Relaxed surfaces of ThOs2P2 (Pnma)

Miller indices refer to the conventional cell with roughly a = 7.6 Å, b = 4.2 Å, c = 10.5 Å. A slab's termination, or an adsorbate's site, needn't be the most stable one. Unless it was free, the lattice is the bulk crystal's, which may come from another functional.

A (100) slab (16 Os, 16 P and 8 Th atoms), relaxed in r2SCAN:
40
Lattice="4.1716 0 0 0 10.4995 0 0 0 30.3012" pbc="T T F"
P 3.129 9.194 7.914
P 3.129 4.542 8.18
Os 1.043 9.822 8.566
Os 1.043 3.858 8.868
Th 1.043 6.903 9.227
Th 3.129 1.666 9.275
Os 3.129 9.027 10.477
Os 3.129 4.721 10.59
P 1.043 10.073 10.732
P 1.043 3.579 11.15
P 3.129 6.906 11.577
P 3.129 0.387 12
Os 1.043 5.782 12.207
Os 1.043 1.389 12.313
Th 1.043 8.704 13.176
Th 3.129 3.481 13.361
Os 3.129 6.632 14.221
Os 3.129 0.509 14.273
P 1.043 5.601 14.436
P 1.043 1.657 14.891
P 3.129 8.842 15.41
P 3.129 4.899 15.865
Os 1.043 9.99 16.028
Os 1.043 3.867 16.08
Th 1.043 7.018 16.941
Th 3.129 1.795 17.125
Os 3.129 9.11 17.988
Os 3.129 4.718 18.094
P 1.043 10.112 18.302
P 1.043 3.593 18.724
P 3.129 6.921 19.152
P 3.129 0.426 19.569
Os 1.043 5.778 19.711
Os 1.043 1.472 19.825
Th 1.043 8.834 21.027
Th 3.129 3.596 21.074
Os 3.129 6.642 21.433
Os 3.129 0.678 21.735
P 1.043 5.958 22.121
P 1.043 1.305 22.387

A (001) slab (8 Os, 8 P and 4 Th atoms), relaxed in r2SCAN:
20
Lattice="4.1716 0 0 0 7.5771 0 0 0 24.401" pbc="T T F"
Th 3.129 5.789 7.898
P 1.043 3.594 7.964
Os 1.043 1.009 8.442
Os 3.129 2.993 9.021
P 3.129 0.723 9.245
P 1.043 6.829 9.9
Os 1.043 4.621 10.105
Os 3.129 6.596 10.953
P 3.129 3.971 11.233
Th 1.043 1.758 11.355
Th 1.043 5.547 13.046
P 3.129 0.182 13.168
Os 3.129 2.807 13.448
Os 1.043 0.832 14.296
P 1.043 3.041 14.501
P 3.129 4.512 15.156
Os 3.129 6.782 15.38
Os 1.043 4.798 15.959
P 1.043 7.383 16.437
Th 3.129 2 16.503

A (101) slab (16 Os, 16 P and 8 Th atoms), relaxed in r2SCAN with the first 15 atoms held:
40
Lattice="4.1716 0 0 0 12.948 0 0 0 27.5382" pbc="T T F"
Os 1.043 5.177 11.665
Th 3.129 0.39 11.888
P 1.043 2.761 12.08
Os 1.043 10.795 12.282
P 3.129 9.511 12.464
Os 3.129 7.032 12.761
P 1.043 6.334 13.584
Th 3.129 4.001 13.954
P 1.043 12.252 13.985
Os 1.043 1.697 14.34
Os 3.129 11.251 14.388
P 3.129 0.696 14.743
Th 1.043 8.947 14.774
P 3.129 6.614 15.144
Os 1.043 5.916 15.967
P 1.043 6.87 7.65
Th 3.129 12.293 7.863
P 3.129 9.352 8.268
Os 3.129 6.874 8.397
Os 1.043 10.469 8.454
Th 1.043 4.258 8.772
P 3.129 2.04 8.965
Os 1.043 1.438 9.941
P 1.043 11.963 10.203
Os 3.129 10.681 10.322
P 3.129 5.774 10.515
Th 1.043 8.126 10.529
Os 3.129 3.353 10.886
P 1.043 3.467 16.225
Os 3.129 2.235 16.394
P 3.129 10.188 16.691
Th 1.043 12.691 16.883
Os 3.129 7.771 17.043
Os 1.043 9.625 17.814
Th 3.129 4.677 18.101
P 1.043 7.216 18.058
Os 1.043 2.343 18.238
Os 3.129 11.463 18.645
P 3.129 1.271 18.696
P 1.043 11.184 19.553

A (113) slab (40 Os, 40 P and 20 Th atoms), relaxed in r2SCAN:
100
Lattice="8.6495 0 0 -2.6136 15.1799 0 0 0 27.1954" pbc="T T F"
P 7.149 8.228 7.759
Os 4.247 0.355 8.248
P 3.455 10.955 8.181
P 0.216 13.594 8.185
P 3.769 14.903 8.342
P -0.193 1.168 8.351
Os 1.172 3.037 8.392
Th 0.335 10.507 8.483
Th 5.81 13.004 8.507
Th 2.815 5.518 8.584
Os 6.512 6.1 8.638
Th 6.242 2.896 8.684
Os 0.379 7.268 8.749
Os 2.9 8.752 8.726
Os 5.657 9.934 8.687
P 4.881 7.752 8.972
P 3.259 2.266 9.097
Os 2.389 12.857 9.088
Os 1.688 0.247 9.214
P -0.046 4.916 9.159
P 5.152 5.449 10.342
Os -0.37 12.855 10.4
Os 7.696 0.323 10.485
P 1.409 8.358 10.492
P 6.754 10.947 10.555
P 3.866 13.561 10.832
Os 4.377 3.333 11.021
Th 4.301 0.182 11.105
Th 0.948 2.706 11.117
Os 7.095 4.542 11.1
Os 0.935 5.939 11.145
Os 3.734 7.204 11.094
Th 7.041 7.844 11.058
Th 3.797 10.32 11.075
P 1.633 12.199 11.169
P -1.359 14.775 11.503
Os 0.351 10.261 11.597
P 6.615 2.223 11.655
P 2.921 5.128 11.746
Os 5.783 12.837 11.755
Os 6.289 10.239 12.878
P 3.141 2.815 12.961
P -0.597 5.699 13.043
Os 3.068 12.836 12.991
P 4.765 8.313 13.131
Os 2.337 0.676 13.491
Th 1.774 7.718 13.539
P 1.811 10.903 13.463
Th 7.589 0.051 13.592
Os 5.104 1.922 13.556
Os 7.569 3.357 13.64
Th 5.085 5.228 13.603
Os 1.687 4.602 13.705
P -0.401 9.555 13.733
Th -0.364 12.741 13.656
P 5.295 12.145 14.065
P 0.883 2.464 14.234
Os 6.992 7.623 14.205
P 2.007 14.759 14.153
Os 3.771 10.219 14.317
P 1.103 0.15 15.449
Os 4.277 7.621 15.441
P 6.059 3.055 15.541
Os 1.06 10.198 15.598
P 2.769 5.683 15.693
P -0.223 8.26 16.026
Os 5.578 0.736 16.095
Th 3.076 2.573 16.079
Th -0.277 5.096 16.091
Th 6.263 10.138 16.12
Th 3.019 12.615 16.137
Os 6.326 13.254 16.102
Os 0.475 14.52 16.051
Os 8.296 1.946 16.175
P 6.194 6.898 16.363
P 3.306 9.511 16.641
Os 4.978 4.956 16.71
P 0.002 12.101 16.703
Os 1.78 7.603 16.795
P 4.908 15.01 16.853
P 4.07 0.362 18.036
Os 2.336 5.032 17.981
P 0.765 3.013 18.098
Os -0.979 7.601 18.108
P 5.178 12.707 18.223
Os 1.031 13.19 18.447
Th 6.432 2.383 18.512
Os 4.403 10.524 18.508
Os -1.49 11.706 18.47
Os 3.548 14.359 18.558
Th -1.405 14.94 18.611
Th 4.25 7.455 18.688
Th 1.075 9.951 18.712
Os 2.852 2.241 18.803
P 4.217 4.11 18.844
Os -0.223 4.923 18.947
P 6.291 5.555 18.853
P 1.194 6.865 19.01
P 6.605 9.503 19.014
P 2.911 12.23 19.436

A (102) slab (24 Os, 24 P and 12 Th atoms), relaxed in r2SCAN:
60
Lattice="4.1716 0 0 0 18.436 0 0 0 27.9513" pbc="T T F"
Th 1.043 0.187 7.982
Th 3.129 9.463 8.123
P 3.129 12.323 8.317
P 3.129 16.383 8.512
Os 1.043 3.058 8.638
P 3.129 2.146 9.098
Os 1.043 7.682 9.222
P 1.043 5.245 9.42
Os 1.043 12.111 9.35
P 3.129 6.765 9.501
Os 3.129 14.225 9.611
Os 1.043 16.179 9.723
Os 3.129 18.291 10.134
Os 3.129 4.432 10.201
P 1.043 9.846 10.319
Os 3.129 8.698 10.925
P 1.043 14.005 10.853
P 1.043 17.911 11.139
Th 1.043 2.359 11.399
Th 3.129 11.719 11.523
Th 1.043 6.434 12.071
Th 3.129 15.819 12.289
P 3.129 0.273 12.529
P 3.129 4.176 12.689
Os 1.043 9.493 12.756
P 3.129 8.31 13.317
Os 1.043 13.787 13.355
Os 1.043 18.305 13.5
Os 3.129 2.004 13.939
P 1.043 11.425 13.866
Os 1.043 3.975 14.012
P 3.129 12.991 14.085
Os 3.129 6.111 14.451
Os 3.129 10.629 14.597
P 1.043 16.106 14.634
Os 3.129 14.923 15.195
P 1.043 1.804 15.263
P 1.043 5.707 15.422
Th 1.043 8.597 15.662
Th 3.129 17.982 15.881
Th 1.043 12.696 16.429
Th 3.129 3.62 16.553
P 3.129 6.504 16.812
Os 1.043 15.718 17.027
P 3.129 10.411 17.098
P 3.129 14.569 17.633
Os 1.043 1.547 17.751
Os 1.043 6.125 17.817
Os 3.129 8.236 18.229
Os 1.043 10.191 18.34
P 3.129 0.735 18.531
P 1.043 17.651 18.45
Os 3.129 12.304 18.601
Os 3.129 16.734 18.729
P 1.043 3.833 18.853
Os 3.129 2.922 19.314
P 1.043 8.033 19.44
P 1.043 12.093 19.634
Th 1.043 14.952 19.829
Th 3.129 5.793 19.97

A (201) slab (24 Os, 24 P and 12 Th atoms), relaxed in r2SCAN:
60
Lattice="4.1716 0 0 0 22.3241 0 0 0 25.5222" pbc="T T F"
P 3.129 20.666 7.628
Th 3.129 1.349 8.116
P 1.043 3.676 8.084
Os 3.129 4.82 8.132
Os 1.043 21.507 8.1
P 3.129 7.439 8.153
Os 1.043 8.35 8.537
Th 3.129 10.747 8.734
Os 3.129 13.936 8.906
P 3.129 16.402 9.017
Th 1.043 18.82 9.441
P 1.043 13.071 9.539
Os 1.043 15.632 9.823
P 3.129 3.567 9.993
Os 3.129 21.249 10.033
P 1.043 0.184 10.17
Th 1.043 5.905 10.21
Os 1.043 2.681 10.545
P 1.043 9.241 10.544
Os 3.129 8.241 10.647
Os 1.043 11.447 11.355
Os 3.129 17.092 11.397
P 3.129 10.435 11.573
P 3.129 19.508 11.633
Th 3.129 13.772 11.698
Os 1.043 20.768 11.939
P 1.043 16.224 11.973
Th 3.129 1.059 12.191
Os 3.129 4.203 12.161
P 3.129 6.619 12.464
P 1.043 3.257 13.059
Th 1.043 8.817 13.331
Os 1.043 5.673 13.362
P 3.129 15.976 13.549
Os 3.129 11.432 13.583
Th 1.043 18.428 13.824
P 1.043 12.692 13.889
P 1.043 21.766 13.95
Os 1.043 15.108 14.126
Os 3.129 20.754 14.168
Os 1.043 1.635 14.875
P 3.129 0.635 14.979
Os 3.129 7.195 14.978
Th 3.129 3.971 15.312
P 3.129 9.692 15.352
P 1.043 6.31 15.53
Os 1.043 10.951 15.49
Os 3.129 16.569 15.699
P 3.129 19.129 15.983
Th 3.129 13.381 16.082
P 1.043 15.798 16.506
Os 1.043 18.264 16.616
Th 1.043 21.453 16.789
Os 3.129 1.526 16.986
P 1.043 2.437 17.369
Os 1.043 5.056 17.39
P 3.129 6.2 17.438
Th 1.043 8.527 17.406
Os 3.129 10.693 17.423
P 1.043 11.535 17.894
